Relaxed surfaces of GeSSe (I212121)

Miller indices refer to the conventional cell with roughly a = 5.8 Å, b = 5.8 Å, c = 9.6 Å. A slab's termination, or an adsorbate's site, needn't be the most stable one. Unless it was free, the lattice is the bulk crystal's, which may come from another functional.

A (112) slab (10 Ge, 10 S and 10 Se atoms), relaxed in r2SCAN with the first 12 atoms held:
30
Lattice="6.2089 0 0 -0.1968 8.2374 0 0 0 29.2785" pbc="T T F"
S 1.12 0.957 13
Se 4.096 3.169 13.085
Se 3.975 7.252 13.112
S 0.84 5.345 13.197
Ge 4.922 5.232 13.885
Ge 1.733 7.29 13.853
S 4.497 5.159 16.081
Se 1.339 3.217 16.193
Se 1.264 7.371 16.166
S 4.414 1.31 16.279
Ge 5.307 3.255 16.934
Ge 2.287 1.196 16.966
S 0.183 5.21 6.928
Se 3.368 7.134 7.241
Ge 4.08 4.675 7.494
Ge 1.302 6.643 8.034
S 3.836 5.001 9.816
Se 0.248 7.382 9.936
Se 0.573 3.07 10.029
S 3.662 1.172 10.087
Ge 1.559 1.085 10.81
Ge 4.526 3.144 10.768
S 1.618 5.497 18.834
S 1.925 1.038 19.173
Se 4.849 3.389 19.277
Se 4.768 7.484 19.464
Ge 5.873 5.422 19.911
Ge 2.458 7.248 19.878
S 0.375 5.31 22.043
Se 1.457 7.232 22.08

A (112) slab (10 Ge, 10 S and 10 Se atoms), relaxed in r2SCAN with the first 12 atoms held:
30
Lattice="6.2089 0 0 -0.1968 8.2374 0 0 0 29.2205" pbc="T T F"
S 4.497 5.159 13.027
Se 1.339 3.217 13.139
Se 1.264 7.371 13.112
S 4.414 1.31 13.225
Ge 2.287 1.196 13.912
Ge 5.307 3.255 13.88
S 1.862 1.123 16.108
Se 4.838 3.335 16.193
Se 4.716 7.418 16.221
S 1.582 5.511 16.306
Ge 5.664 5.398 16.993
Ge 2.475 7.456 16.962
Se 0.592 7.239 6.556
S 3.655 1.169 6.934
Se 0.638 3.08 7.255
Ge 1.481 0.751 7.655
Ge 4.77 2.614 8.054
S 1.227 0.954 9.909
Se 3.823 3.32 10.022
Se 3.981 7.247 10.042
S 0.862 5.324 10.148
Ge 4.965 5.271 10.838
Ge 1.738 7.29 10.802
Se 2.213 3.296 19.153
S 5.204 5.065 19.182
Se 2.077 7.482 19.27
Ge -0.028 3.098 19.372
S 5.241 1.253 19.79
Ge 2.925 1.282 20.373
S 2.532 1.176 22.369

A (110) slab (16 Ge, 16 S and 16 Se atoms), relaxed in r2SCAN:
48
Lattice="8.2398 0 0 0 9.2903 0 0 0 30.3689" pbc="T T F"
Se 3.723 3.863 7.485
S 1.546 6.698 7.476
S 6.404 1.431 7.59
Ge 5.51 3.117 8.858
Ge 3.09 5.743 8.895
Se 2.999 0.18 8.986
Se 7.252 4.756 8.991
Ge 0.965 8.235 9.013
Se 6.958 9.151 9.054
Ge 3.169 1.35 11.028
S 5.07 2.529 10.963
S 0.843 7.198 11.021
Ge 7.254 5.903 11.056
S 1.258 2.51 11.155
S 5.31 7.017 11.247
Se 3.227 0.134 13.056
Ge 1.154 3.585 13.121
Se 7.338 4.733 13.1
Se 3.176 4.803 13.133
Ge 5.276 8.241 13.125
Se 7.315 0.14 13.15
S 1.095 2.437 15.041
S 5.191 7.128 15.066
Ge 7.393 1.327 15.186
Ge 3.277 5.972 15.183
S 5.479 2.483 15.303
S 1.335 7.083 15.328
Se 7.494 0.158 17.236
Ge 5.395 3.596 17.244
Se 3.356 4.785 17.218
Ge 1.276 8.23 17.248
Se 3.333 0.088 17.269
Se 7.443 4.779 17.313
S 5.36 2.372 19.122
S 1.173 7.155 19.214
Ge 3.416 1.258 19.313
S 1.587 2.553 19.347
Ge 7.502 5.995 19.341
S 5.6 7.174 19.406
Se 3.713 4.506 21.315
Se 3.418 0.11 21.378
Ge 1.466 3.59 21.356
Se 7.671 4.826 21.383
Ge 7.581 1.098 21.474
Ge 5.16 7.762 21.511
S 4.267 6.076 22.779
S 0.884 2.053 22.893
Se 6.948 8.508 22.884
